Relaxed surfaces of Bi2MgO6 (P42/mnm)

Miller indices refer to the conventional cell with roughly a = 4.9 Å, c = 9.8 Å. A slab's termination, or an adsorbate's site, needn't be the most stable one. Unless it was free, the lattice is the bulk crystal's, which may come from another functional.

A (201) slab with H2O added as an adsorbate (Bi32H2Mg16O97), relaxed in r2SCAN with the first 44 atoms held:
147
Lattice="9.6858 0 0 0 20.1148 0 0 0 23.7173" pbc="T T F"
O 0.653 0.726 5.885
O 5.495 0.726 5.885
O 1.728 14.726 5.86
O 6.569 14.727 5.858
O 2.388 13.525 6.032
O 7.226 13.524 6.031
Bi 2.437 7.14 6.096
Bi 7.279 7.139 6.095
O 3.692 5.63 6.457
O 8.534 5.629 6.457
O 3.788 17.438 6.644
O 8.631 17.438 6.643
Mg 4.763 19.113 6.712
Mg 9.606 19.113 6.712
O 1.01 3.83 6.752
O 5.853 3.83 6.751
Bi 2.413 10.546 6.871
Bi 7.256 10.545 6.872
O 3.461 8.733 7.132
O 8.304 8.732 7.132
O 1.368 15.221 7.086
O 6.211 15.222 7.085
Bi 0.161 2.002 7.322
Bi 5.003 2.002 7.322
O 1.089 6.95 7.647
O 5.932 6.95 7.647
O 3.715 0.358 7.74
O 8.558 0.358 7.739
O 1.401 18.69 7.942
O 6.245 18.69 7.941
O 3.521 11.837 8.036
O 8.365 11.838 8.035
Mg 2.586 13.619 8.011
Mg 7.429 13.619 8.009
Bi 0.048 5.113 8.089
Bi 4.891 5.113 8.089
Bi 2.597 16.9 8.164
Bi 7.441 16.901 8.163
O 1.016 10.105 8.355
O 5.86 10.104 8.357
O 3.829 3.334 8.505
O 8.672 3.334 8.505
O 1.422 1.664 8.894
O 6.265 1.664 8.894
Mg 0.033 8.279 8.842
Mg 4.886 8.288 8.819
O 3.561 15.053 8.842
O 8.4 15.052 8.845
O 1.038 13.17 9.119
O 5.891 13.174 9.124
O 3.909 6.539 9.304
O 8.742 6.523 9.331
Bi 2.434 19.958 9.268
Bi 7.278 19.959 9.269
O 1.526 4.75 9.547
O 6.35 4.746 9.563
O 3.479 18.169 9.626
O 8.323 18.17 9.626
Bi 0.015 11.448 9.678
Bi 4.863 11.46 9.669
O 1.108 16.42 9.802
O 5.949 16.426 9.802
O 3.873 9.658 10.036
Mg 2.478 2.983 10.12
Mg 7.332 2.986 10.114
O 8.702 9.658 10.077
O 1.438 7.921 10.381
O 6.284 7.947 10.365
Bi 0.095 14.7 10.362
Bi 4.939 14.709 10.365
O 3.418 1.216 10.513
O 8.276 1.222 10.502
O 1.006 19.556 10.703
O 5.848 19.554 10.704
Bi 2.527 6.069 10.839
O 8.691 12.844 10.844
O 3.85 12.855 10.831
Bi 7.314 6.082 10.865
Mg 0.061 17.793 11.085
Mg 4.902 17.79 11.087
O 1.468 11.108 11.164
O 6.268 11.106 11.204
O 3.532 4.343 11.405
O 5.902 2.591 11.544
O 8.324 4.369 11.467
O 1.049 2.624 11.577
Bi 2.46 9.307 11.552
Bi 7.252 9.31 11.596
O 3.941 16.031 11.657
O 8.791 16.032 11.652
Bi 0.025 0.824 11.937
Bi 4.857 0.809 11.942
O 1.479 14.244 11.903
O 6.331 14.257 11.898
O 3.464 7.564 12.114
O 8.253 7.58 12.16
O 3.848 19.108 12.32
O 8.695 19.123 12.316
O 1.147 5.716 12.356
O 5.904 5.775 12.383
Mg 2.463 12.499 12.376
Mg 7.294 12.506 12.397
O 1.41 17.45 12.708
O 6.262 17.457 12.701
O 3.427 10.686 12.867
O 8.24 10.673 12.911
Bi 5.048 3.871 12.995
Bi 0.177 3.882 13.058
O 1.042 8.967 13.1
Bi 2.469 15.671 13.117
Bi 7.323 15.681 13.112
Mg 0.168 7.156 13.168
O 5.874 8.928 13.23
O 3.851 2.096 13.27
O 8.687 2.085 13.276
Mg 4.901 7.141 13.418
O 1.313 0.312 13.465
O 6.142 0.306 13.474
O 3.51 13.844 13.563
O 8.359 13.848 13.564
Bi 2.588 18.777 13.894
Bi 7.437 18.783 13.89
O 5.895 12.127 14.042
O 1.046 12.068 14.06
O 3.966 5.392 14.335
O 8.882 5.585 14.348
Bi 0.022 10.252 14.336
Bi 4.832 10.314 14.354
O 8.294 16.96 14.45
Mg 2.364 1.669 14.491
Mg 7.2 1.664 14.492
O 6.276 3.358 14.486
O 3.434 16.949 14.46
O 1.393 3.34 14.552
O 6.117 15.201 14.745
O 1.271 15.163 14.754
H 2.33 7.673 15.003
O 3.202 8.132 15.029
O 0.526 7.231 15.119
Bi 0.018 13.651 15.113
Bi 4.872 13.683 15.109
O 3.088 20.058 15.324
O 7.926 20.059 15.328
O 9.61 6.003 15.438
O 5.462 6.732 15.351
O 4.693 5.612 15.504
H 3.707 7.673 15.718

A (201) slab with H2O added as an adsorbate (Bi32H2Mg16O97), relaxed in r2SCAN with the first 44 atoms held:
147
Lattice="9.6858 0 0 0 20.1148 0 0 0 23.7173" pbc="T T F"
O 0.653 0.726 5.885
O 5.495 0.726 5.885
O 1.728 14.726 5.86
O 6.569 14.727 5.858
O 2.388 13.525 6.032
O 7.226 13.524 6.031
Bi 2.437 7.14 6.096
Bi 7.279 7.139 6.095
O 3.692 5.63 6.457
O 8.534 5.629 6.457
O 3.788 17.438 6.644
O 8.631 17.438 6.643
Mg 4.763 19.113 6.712
Mg 9.606 19.113 6.712
O 1.01 3.83 6.752
O 5.853 3.83 6.751
Bi 2.413 10.546 6.871
Bi 7.256 10.545 6.872
O 3.461 8.733 7.132
O 8.304 8.732 7.132
O 1.368 15.221 7.086
O 6.211 15.222 7.085
Bi 0.161 2.002 7.322
Bi 5.003 2.002 7.322
O 1.089 6.95 7.647
O 5.932 6.95 7.647
O 3.715 0.358 7.74
O 8.558 0.358 7.739
O 1.401 18.69 7.942
O 6.245 18.69 7.941
O 3.521 11.837 8.036
O 8.365 11.838 8.035
Mg 2.586 13.619 8.011
Mg 7.429 13.619 8.009
Bi 0.048 5.113 8.089
Bi 4.891 5.113 8.089
Bi 2.597 16.9 8.164
Bi 7.441 16.901 8.163
O 1.016 10.105 8.355
O 5.86 10.104 8.357
O 3.829 3.334 8.505
O 8.672 3.334 8.505
O 1.422 1.664 8.894
O 6.265 1.664 8.894
Mg 0.035 8.284 8.848
Mg 4.888 8.3 8.827
O 3.558 15.056 8.844
O 8.405 15.054 8.847
O 1.054 13.161 9.138
O 5.882 13.174 9.119
O 3.909 6.548 9.284
O 8.749 6.518 9.345
Bi 2.436 19.957 9.263
Bi 7.273 19.955 9.265
O 1.538 4.748 9.529
O 6.341 4.765 9.577
O 3.479 18.174 9.627
O 8.323 18.176 9.626
Bi 0.019 11.441 9.694
Bi 4.863 11.452 9.681
O 1.109 16.422 9.797
O 5.942 16.437 9.788
Mg 2.491 2.988 10.1
Mg 7.308 2.994 10.086
O 3.867 9.657 10.07
O 8.706 9.651 10.082
O 1.447 7.927 10.391
O 6.297 7.971 10.37
Bi 0.102 14.698 10.371
Bi 4.942 14.711 10.361
O 3.414 1.221 10.508
O 8.259 1.23 10.505
O 1.003 19.549 10.692
O 5.838 19.567 10.698
Bi 2.526 6.084 10.805
O 3.854 12.855 10.84
O 8.697 12.854 10.845
Bi 7.301 6.123 10.872
Mg 0.067 17.786 11.083
Mg 4.901 17.8 11.088
O 1.448 11.075 11.218
O 6.297 11.113 11.186
O 8.295 4.346 11.425
O 3.515 4.364 11.392
O 1.041 2.606 11.53
O 5.895 2.607 11.537
Bi 2.467 9.285 11.622
Bi 7.271 9.32 11.628
O 8.795 16.048 11.645
O 3.953 16.043 11.658
Bi 0.01 0.801 11.913
Bi 4.851 0.824 11.937
O 1.493 14.264 11.912
O 6.354 14.284 11.871
O 3.477 7.512 12.089
O 8.295 7.578 12.188
O 1.079 5.694 12.256
O 3.843 19.132 12.327
O 8.691 19.12 12.317
O 5.9 5.799 12.405
Mg 2.485 12.505 12.389
Mg 7.283 12.525 12.411
O 1.424 17.473 12.712
O 6.268 17.479 12.693
Bi 0.102 3.882 12.898
O 3.433 10.668 12.907
O 8.303 10.716 12.872
Bi 5.044 3.897 12.981
Bi 2.495 15.689 13.136
Bi 7.33 15.699 13.108
O 3.834 2.129 13.249
O 1.025 8.892 13.212
O 8.707 2.094 13.281
Mg 0.214 7.076 13.258
O 5.935 8.942 13.252
O 1.3 0.362 13.445
O 6.144 0.327 13.463
Mg 4.877 7.177 13.513
O 8.394 13.884 13.547
O 3.514 13.86 13.576
Bi 2.578 18.816 13.904
Bi 7.427 18.793 13.894
O 5.968 12.189 13.998
O 8.768 5.519 14.125
O 1.065 12.094 14.065
Bi 0.023 10.309 14.332
Mg 2.317 1.765 14.432
O 1.394 3.542 14.434
O 3.95 5.388 14.391
Bi 4.819 10.255 14.43
O 8.305 16.988 14.446
Mg 7.193 1.681 14.479
O 6.263 3.362 14.475
O 3.442 17.005 14.472
O 3.679 8.331 14.731
O 6.114 15.248 14.724
O 1.277 15.209 14.765
H 1.452 5.167 14.986
Bi 0.029 13.694 15.11
Bi 4.944 13.652 15.078
O 1.008 6.061 15.193
O 3.042 0.033 15.307
O 7.928 20.086 15.317
O 9.339 5.575 15.399
O 5.632 6.484 15.364
O 4.722 5.528 15.542
H 3.719 8.004 15.636

A (201) slab with H2O added as an adsorbate (Bi32H2Mg16O97), relaxed in r2SCAN with the first 44 atoms held:
147
Lattice="9.6858 0 0 0 20.1148 0 0 0 23.7173" pbc="T T F"
O 0.653 0.726 5.885
O 5.495 0.726 5.885
O 1.728 14.726 5.86
O 6.569 14.727 5.858
O 2.388 13.525 6.032
O 7.226 13.524 6.031
Bi 2.437 7.14 6.096
Bi 7.279 7.139 6.095
O 3.692 5.63 6.457
O 8.534 5.629 6.457
O 3.788 17.438 6.644
O 8.631 17.438 6.643
Mg 4.763 19.113 6.712
Mg 9.606 19.113 6.712
O 1.01 3.83 6.752
O 5.853 3.83 6.751
Bi 2.413 10.546 6.871
Bi 7.256 10.545 6.872
O 3.461 8.733 7.132
O 8.304 8.732 7.132
O 1.368 15.221 7.086
O 6.211 15.222 7.085
Bi 0.161 2.002 7.322
Bi 5.003 2.002 7.322
O 1.089 6.95 7.647
O 5.932 6.95 7.647
O 3.715 0.358 7.74
O 8.558 0.358 7.739
O 1.401 18.69 7.942
O 6.245 18.69 7.941
O 3.521 11.837 8.036
O 8.365 11.838 8.035
Mg 2.586 13.619 8.011
Mg 7.429 13.619 8.009
Bi 0.048 5.113 8.089
Bi 4.891 5.113 8.089
Bi 2.597 16.9 8.164
Bi 7.441 16.901 8.163
O 1.016 10.105 8.355
O 5.86 10.104 8.357
O 3.829 3.334 8.505
O 8.672 3.334 8.505
O 1.422 1.664 8.894
O 6.265 1.664 8.894
Mg 0.046 8.281 8.847
Mg 4.865 8.28 8.82
O 3.565 15.052 8.836
O 8.404 15.054 8.839
O 1.042 13.166 9.116
O 5.888 13.168 9.112
O 3.883 6.524 9.317
O 8.729 6.534 9.291
Bi 2.433 19.956 9.266
Bi 7.289 19.961 9.272
O 6.327 4.756 9.549
O 1.504 4.76 9.591
O 3.479 18.17 9.622
O 8.327 18.17 9.628
Bi 0.024 11.443 9.683
Bi 4.864 11.449 9.67
O 1.111 16.421 9.788
O 5.951 16.422 9.781
O 3.875 9.653 10.044
Mg 7.337 2.991 10.078
O 8.696 9.657 10.051
Mg 2.44 2.99 10.151
O 6.292 7.926 10.331
O 1.459 7.94 10.384
Bi 0.103 14.697 10.357
Bi 4.948 14.698 10.354
O 3.393 1.222 10.524
O 8.278 1.215 10.527
O 5.839 19.547 10.677
O 1.007 19.557 10.709
Bi 7.311 6.094 10.822
O 3.857 12.847 10.831
O 8.7 12.846 10.837
Bi 2.509 6.087 10.885
Mg 0.07 17.788 11.09
Mg 4.913 17.779 11.072
O 1.473 11.089 11.176
O 6.287 11.096 11.18
O 8.274 4.373 11.338
O 3.541 4.33 11.392
O 5.912 2.579 11.494
Bi 2.482 9.298 11.591
Bi 7.266 9.295 11.576
O 3.955 16.024 11.638
O 8.803 16.033 11.641
O 1.011 2.649 11.671
Bi 4.86 0.8 11.912
O 1.502 14.24 11.881
O 6.354 14.259 11.87
Bi 0.038 0.808 11.972
O 3.507 7.557 12.124
O 8.318 7.566 12.058
O 3.861 19.098 12.297
O 1.174 5.774 12.425
O 5.901 5.777 12.352
Mg 2.472 12.483 12.393
Mg 7.31 12.499 12.389
O 8.723 19.104 12.353
O 1.443 17.431 12.693
O 6.276 17.449 12.683
Bi 5.053 3.888 12.898
O 3.463 10.665 12.888
O 8.275 10.656 12.865
Bi 0.007 3.901 13.101
Bi 2.497 15.647 13.108
Bi 7.339 15.671 13.107
O 3.884 2.111 13.242
Mg 0.154 7.198 13.247
O 5.93 8.887 13.177
O 1.096 8.962 13.178
O 6.142 0.297 13.432
O 8.733 1.957 13.396
O 1.372 0.292 13.48
Mg 4.893 7.059 13.51
O 8.386 13.853 13.545
O 3.534 13.83 13.551
Bi 2.626 18.739 13.883
Bi 7.423 18.766 13.898
O 1.08 12.111 14.022
O 5.965 12.145 13.997
O 3.982 5.239 14.205
O 8.363 5.988 14.35
Bi 0.02 10.29 14.345
Bi 4.912 10.268 14.348
O 6.261 3.381 14.414
O 3.481 16.924 14.439
O 8.302 16.955 14.446
Mg 2.483 1.579 14.506
Mg 7.141 1.639 14.489
O 1.616 3.311 14.696
H 2.241 4.052 14.68
O 1.284 15.19 14.738
O 6.121 15.207 14.726
H 4.452 5.091 15.042
O 3.831 8.115 15.01
Bi 4.923 13.645 15.079
Bi 0.053 13.658 15.094
O 9.367 7.763 15.18
O 3.191 19.994 15.315
O 8.404 6.799 15.395
O 7.8 20.022 15.385
O 5.71 7.004 15.527
O 4.676 7.678 16.038

A (201) slab with H2O added as an adsorbate (Bi32H2Mg16O97), relaxed in r2SCAN with the first 44 atoms held:
147
Lattice="9.6858 0 0 0 20.1148 0 0 0 23.7173" pbc="T T F"
O 0.653 0.726 5.885
O 5.495 0.726 5.885
O 1.728 14.726 5.86
O 6.569 14.727 5.858
O 2.388 13.525 6.032
O 7.226 13.524 6.031
Bi 2.437 7.14 6.096
Bi 7.279 7.139 6.095
O 3.692 5.63 6.457
O 8.534 5.629 6.457
O 3.788 17.438 6.644
O 8.631 17.438 6.643
Mg 4.763 19.113 6.712
Mg 9.606 19.113 6.712
O 1.01 3.83 6.752
O 5.853 3.83 6.751
Bi 2.413 10.546 6.871
Bi 7.256 10.545 6.872
O 3.461 8.733 7.132
O 8.304 8.732 7.132
O 1.368 15.221 7.086
O 6.211 15.222 7.085
Bi 0.161 2.002 7.322
Bi 5.003 2.002 7.322
O 1.089 6.95 7.647
O 5.932 6.95 7.647
O 3.715 0.358 7.74
O 8.558 0.358 7.739
O 1.401 18.69 7.942
O 6.245 18.69 7.941
O 3.521 11.837 8.036
O 8.365 11.838 8.035
Mg 2.586 13.619 8.011
Mg 7.429 13.619 8.009
Bi 0.048 5.113 8.089
Bi 4.891 5.113 8.089
Bi 2.597 16.9 8.164
Bi 7.441 16.901 8.163
O 1.016 10.105 8.355
O 5.86 10.104 8.357
O 3.829 3.334 8.505
O 8.672 3.334 8.505
O 1.422 1.664 8.894
O 6.265 1.664 8.894
Mg 0.034 8.28 8.826
Mg 4.882 8.286 8.824
O 3.562 15.051 8.845
O 8.399 15.053 8.847
O 1.042 13.175 9.12
O 5.888 13.174 9.121
O 3.904 6.537 9.305
O 8.735 6.529 9.315
Bi 2.438 19.958 9.269
Bi 7.274 19.96 9.277
O 1.524 4.751 9.542
O 6.35 4.739 9.56
O 3.484 18.168 9.625
O 8.315 18.166 9.632
Bi 0.018 11.457 9.667
Bi 4.86 11.458 9.668
O 1.105 16.416 9.809
O 5.955 16.42 9.807
O 3.861 9.666 10.032
O 8.701 9.664 10.029
Mg 2.483 2.983 10.113
Mg 7.304 2.977 10.14
O 1.43 7.932 10.369
O 6.259 7.926 10.384
Bi 0.09 14.701 10.369
Bi 4.94 14.703 10.368
O 3.418 1.213 10.524
O 8.262 1.22 10.523
O 1 19.548 10.692
O 5.851 19.573 10.731
Bi 2.513 6.074 10.837
O 3.847 12.846 10.834
O 8.687 12.847 10.834
Bi 7.339 6.063 10.859
Mg 0.06 17.786 11.084
Mg 4.919 17.788 11.081
O 1.438 11.106 11.185
O 6.282 11.112 11.184
O 3.501 4.347 11.418
O 8.365 4.344 11.412
O 1.042 2.614 11.538
Bi 2.438 9.312 11.548
Bi 7.278 9.316 11.545
O 5.88 2.594 11.637
O 3.943 16.021 11.658
O 8.787 16.025 11.672
Bi 0.037 0.821 11.932
O 1.478 14.222 11.907
O 6.322 14.245 11.914
Bi 4.831 0.811 11.988
O 3.463 7.595 12.093
O 8.295 7.599 12.099
O 1.109 5.748 12.333
O 3.863 19.082 12.313
O 8.702 19.119 12.313
O 5.958 5.699 12.375
Mg 2.463 12.478 12.389
Mg 7.302 12.494 12.391
O 1.411 17.419 12.703
O 6.272 17.453 12.713
O 3.437 10.665 12.862
O 8.281 10.671 12.855
Bi 0.193 3.894 13.005
Bi 4.953 3.857 13.098
Bi 2.473 15.637 13.119
Bi 7.316 15.673 13.134
Mg 0.15 7.16 13.212
Mg 5.011 7.153 13.203
O 1.096 8.934 13.18
O 5.94 8.94 13.176
O 8.722 2.086 13.298
O 1.336 0.276 13.439
O 3.785 2.033 13.352
O 6.137 0.287 13.532
O 3.516 13.807 13.568
O 8.355 13.831 13.571
Bi 2.6 18.735 13.871
Bi 7.461 18.796 13.893
O 8.645 5.542 14.119
O 1.037 12.037 14.083
O 5.89 12.042 14.086
O 3.772 5.592 14.162
Bi 4.836 10.228 14.346
Bi 9.672 10.227 14.341
O 3.444 16.903 14.449
Mg 7.195 1.697 14.478
O 1.472 3.441 14.453
O 8.276 16.971 14.488
O 6.193 3.345 14.591
Mg 2.194 1.622 14.662
O 1.266 15.136 14.754
O 6.126 15.148 14.767
Bi 0.014 13.627 15.122
Bi 4.867 13.635 15.118
O 9.645 7.242 15.191
O 4.824 7.283 15.185
O 8.05 0.003 15.292
O 9.024 6.019 15.353
O 4.144 6.096 15.376
O 3.098 19.936 15.358
H 9.673 0.661 15.854
O 0.811 1.058 16.216
H 1.303 0.302 16.564

A (201) slab with H2O added as an adsorbate (Bi32H2Mg16O97), relaxed in r2SCAN with the first 44 atoms held:
147
Lattice="9.6858 0 0 0 20.1148 0 0 0 23.7173" pbc="T T F"
O 0.653 0.726 5.885
O 5.495 0.726 5.885
O 1.728 14.726 5.86
O 6.569 14.727 5.858
O 2.388 13.525 6.032
O 7.226 13.524 6.031
Bi 2.437 7.14 6.096
Bi 7.279 7.139 6.095
O 3.692 5.63 6.457
O 8.534 5.629 6.457
O 3.788 17.438 6.644
O 8.631 17.438 6.643
Mg 4.763 19.113 6.712
Mg 9.606 19.113 6.712
O 1.01 3.83 6.752
O 5.853 3.83 6.751
Bi 2.413 10.546 6.871
Bi 7.256 10.545 6.872
O 3.461 8.733 7.132
O 8.304 8.732 7.132
O 1.368 15.221 7.086
O 6.211 15.222 7.085
Bi 0.161 2.002 7.322
Bi 5.003 2.002 7.322
O 1.089 6.95 7.647
O 5.932 6.95 7.647
O 3.715 0.358 7.74
O 8.558 0.358 7.739
O 1.401 18.69 7.942
O 6.245 18.69 7.941
O 3.521 11.837 8.036
O 8.365 11.838 8.035
Mg 2.586 13.619 8.011
Mg 7.429 13.619 8.009
Bi 0.048 5.113 8.089
Bi 4.891 5.113 8.089
Bi 2.597 16.9 8.164
Bi 7.441 16.901 8.163
O 1.016 10.105 8.355
O 5.86 10.104 8.357
O 3.829 3.334 8.505
O 8.672 3.334 8.505
O 1.422 1.664 8.894
O 6.265 1.664 8.894
Mg 0.042 8.283 8.826
Mg 4.883 8.284 8.824
O 3.556 15.052 8.855
O 8.396 15.053 8.851
O 1.04 13.176 9.119
O 5.883 13.175 9.117
O 3.898 6.536 9.305
O 8.742 6.535 9.304
Bi 2.432 19.958 9.27
Bi 7.273 19.958 9.267
O 6.358 4.749 9.553
O 1.516 4.751 9.554
O 3.475 18.167 9.633
O 8.319 18.169 9.63
Bi 0.019 11.458 9.672
Bi 4.861 11.457 9.67
O 1.102 16.417 9.814
O 5.944 16.424 9.809
O 3.861 9.663 10.029
O 8.705 9.662 10.023
Mg 2.477 2.987 10.125
Mg 7.319 2.987 10.122
O 1.429 7.927 10.385
O 6.272 7.922 10.375
Bi 0.087 14.7 10.373
Bi 4.943 14.702 10.369
O 3.422 1.218 10.512
O 8.26 1.22 10.506
O 1.003 19.558 10.713
O 5.845 19.554 10.708
Bi 2.516 6.07 10.849
Bi 7.357 6.068 10.847
O 3.858 12.85 10.849
O 8.686 12.847 10.839
Mg 0.052 17.788 11.088
Mg 4.902 17.788 11.093
O 1.445 11.109 11.184
O 6.293 11.102 11.169
O 3.527 4.352 11.406
O 8.369 4.352 11.406
Bi 7.288 9.308 11.542
O 1.055 2.609 11.589
O 5.9 2.607 11.587
Bi 2.446 9.315 11.554
O 3.947 16.022 11.679
O 8.788 16.02 11.681
Bi 0.005 0.824 11.939
Bi 4.858 0.819 11.944
O 1.489 14.225 11.901
O 6.329 14.241 11.908
O 3.469 7.595 12.099
O 8.318 7.593 12.086
O 3.847 19.109 12.326
O 8.694 19.111 12.325
O 1.141 5.721 12.375
O 5.981 5.722 12.372
Mg 2.475 12.487 12.408
Mg 7.289 12.478 12.409
O 1.424 17.446 12.696
O 6.252 17.432 12.717
O 8.304 10.662 12.837
O 3.449 10.67 12.851
Bi 0.174 3.877 13.057
Bi 5.021 3.874 13.054
Bi 7.313 15.649 13.147
Bi 2.465 15.652 13.113
Mg 0.169 7.157 13.207
Mg 5.011 7.155 13.216
O 1.109 8.936 13.187
O 5.956 8.926 13.172
O 3.824 2.08 13.277
O 8.662 2.085 13.274
O 1.282 0.321 13.48
O 6.138 0.301 13.475
O 3.486 13.837 13.644
O 8.355 13.815 13.586
Bi 2.559 18.796 13.875
Bi 7.425 18.77 13.891
O 5.922 12.024 14.022
O 3.794 5.538 14.144
O 8.627 5.554 14.133
O 1.05 12.05 14.077
Bi 9.683 10.238 14.337
Bi 4.874 10.256 14.328
Mg 2.343 1.671 14.51
Mg 7.184 1.658 14.506
O 8.269 16.947 14.478
O 3.401 16.964 14.481
O 1.363 3.338 14.58
O 6.208 3.33 14.576
O 1.218 15.207 14.719
O 6.108 15.148 14.776
Bi 0.037 13.645 15.121
O 4.844 7.208 15.201
O 9.654 7.246 15.186
Bi 4.863 13.626 15.189
O 3.062 20.041 15.334
O 7.908 20.043 15.336
O 4.177 6.016 15.369
O 8.987 6.049 15.358
H 3.533 16.173 15.904
O 3.821 15.536 16.618
H 4.578 15.985 17.011

A (201) slab with NH3 added as an adsorbate (Bi32H3Mg16NO96), relaxed in r2SCAN with the first 44 atoms held:
148
Lattice="9.6858 0 0 0 20.1148 0 0 0 23.7173" pbc="T T F"
O 0.653 0.726 5.885
O 5.495 0.726 5.885
O 1.728 14.726 5.86
O 6.569 14.727 5.858
O 2.388 13.525 6.032
O 7.226 13.524 6.031
Bi 2.437 7.14 6.096
Bi 7.279 7.139 6.095
O 3.692 5.63 6.457
O 8.534 5.629 6.457
O 3.788 17.438 6.644
O 8.631 17.438 6.643
Mg 4.763 19.113 6.712
Mg 9.606 19.113 6.712
O 1.01 3.83 6.752
O 5.853 3.83 6.751
Bi 2.413 10.546 6.871
Bi 7.256 10.545 6.872
O 3.461 8.733 7.132
O 8.304 8.732 7.132
O 1.368 15.221 7.086
O 6.211 15.222 7.085
Bi 0.161 2.002 7.322
Bi 5.003 2.002 7.322
O 1.089 6.95 7.647
O 5.932 6.95 7.647
O 3.715 0.358 7.74
O 8.558 0.358 7.739
O 1.401 18.69 7.942
O 6.245 18.69 7.941
O 3.521 11.837 8.036
O 8.365 11.838 8.035
Mg 2.586 13.619 8.011
Mg 7.429 13.619 8.009
Bi 0.048 5.113 8.089
Bi 4.891 5.113 8.089
Bi 2.597 16.9 8.164
Bi 7.441 16.901 8.163
O 1.016 10.105 8.355
O 5.86 10.104 8.357
O 3.829 3.334 8.505
O 8.672 3.334 8.505
O 1.422 1.664 8.894
O 6.265 1.664 8.894
Mg 0.049 8.289 8.837
Mg 4.867 8.294 8.812
O 3.58 15.056 8.819
O 8.397 15.062 8.824
O 1.026 13.166 9.097
O 5.882 13.174 9.103
O 3.898 6.531 9.306
O 8.733 6.537 9.296
Bi 2.439 19.958 9.262
Bi 7.28 19.955 9.276
O 6.339 4.741 9.563
O 1.503 4.75 9.568
O 3.48 18.181 9.638
O 8.328 18.174 9.637
Bi 0.008 11.446 9.679
Bi 4.856 11.456 9.666
O 1.112 16.397 9.819
O 5.955 16.438 9.805
O 3.854 9.658 10.021
O 8.679 9.656 10.013
Mg 2.485 2.996 10.126
Mg 7.308 2.972 10.108
Bi 0.067 14.679 10.343
Bi 4.952 14.704 10.346
O 1.445 7.925 10.402
O 6.248 7.947 10.363
O 8.3 1.217 10.504
O 3.399 1.209 10.558
O 1.033 19.543 10.72
Bi 7.319 6.119 10.809
O 3.844 12.861 10.809
O 8.647 12.855 10.794
O 5.862 19.551 10.751
Bi 2.523 6.072 10.861
Mg 0.094 17.773 11.084
Mg 4.891 17.779 11.114
O 1.44 11.094 11.176
O 6.28 11.118 11.162
O 3.534 4.344 11.408
O 8.301 4.357 11.368
O 5.915 2.539 11.617
Bi 2.471 9.317 11.58
Bi 7.267 9.33 11.56
O 3.913 16.021 11.606
O 1.109 2.649 11.673
O 8.816 16.041 11.655
O 1.462 14.155 11.845
Bi 0.077 0.834 11.928
O 6.33 14.282 11.887
Bi 4.832 0.772 11.987
O 8.32 7.598 12.041
O 3.47 7.571 12.132
O 8.776 19.128 12.348
O 1.112 5.722 12.367
O 5.98 5.764 12.361
Mg 2.488 12.443 12.393
Mg 7.237 12.496 12.443
O 3.845 19.078 12.425
O 1.515 17.403 12.734
O 6.286 17.446 12.733
O 3.472 10.685 12.82
O 8.347 10.679 12.776
Bi 5.083 3.89 13.041
Bi 0.017 3.954 12.989
Bi 2.432 15.559 13.026
Bi 7.358 15.664 13.124
O 8.672 2.06 13.235
Mg 0.161 7.186 13.184
O 1.114 8.94 13.197
O 5.97 8.959 13.201
Mg 5.03 7.201 13.258
O 3.913 2.052 13.394
O 8.447 13.852 13.437
O 1.413 0.372 13.469
O 3.522 13.781 13.539
O 6.105 0.243 13.578
Bi 7.494 18.785 13.889
Bi 2.526 18.754 14.002
O 8.525 5.624 14.075
O 1.02 12.033 14.096
O 6.047 12.044 14.054
O 3.796 5.461 14.182
Mg 2.242 1.966 14.338
Bi 9.653 10.233 14.33
Mg 7.184 1.667 14.433
Bi 4.94 10.428 14.353
O 8.369 17.006 14.448
O 6.322 3.376 14.545
O 3.677 16.351 14.524
O 1.081 3.466 14.634
O 1.244 15.104 14.714
O 6.367 15.094 14.841
Bi 9.634 13.622 15.091
O 4.921 7.066 15.25
O 9.64 7.23 15.168
O 8.079 0.018 15.294
O 8.926 6.057 15.313
Bi 4.468 14.521 15.255
O 4.22 5.905 15.399
H 9.612 0.66 15.882
H 0.388 2.298 15.897
O 1.936 1.072 16.102
N 0.583 1.361 16.322
H 0.405 1.384 17.326
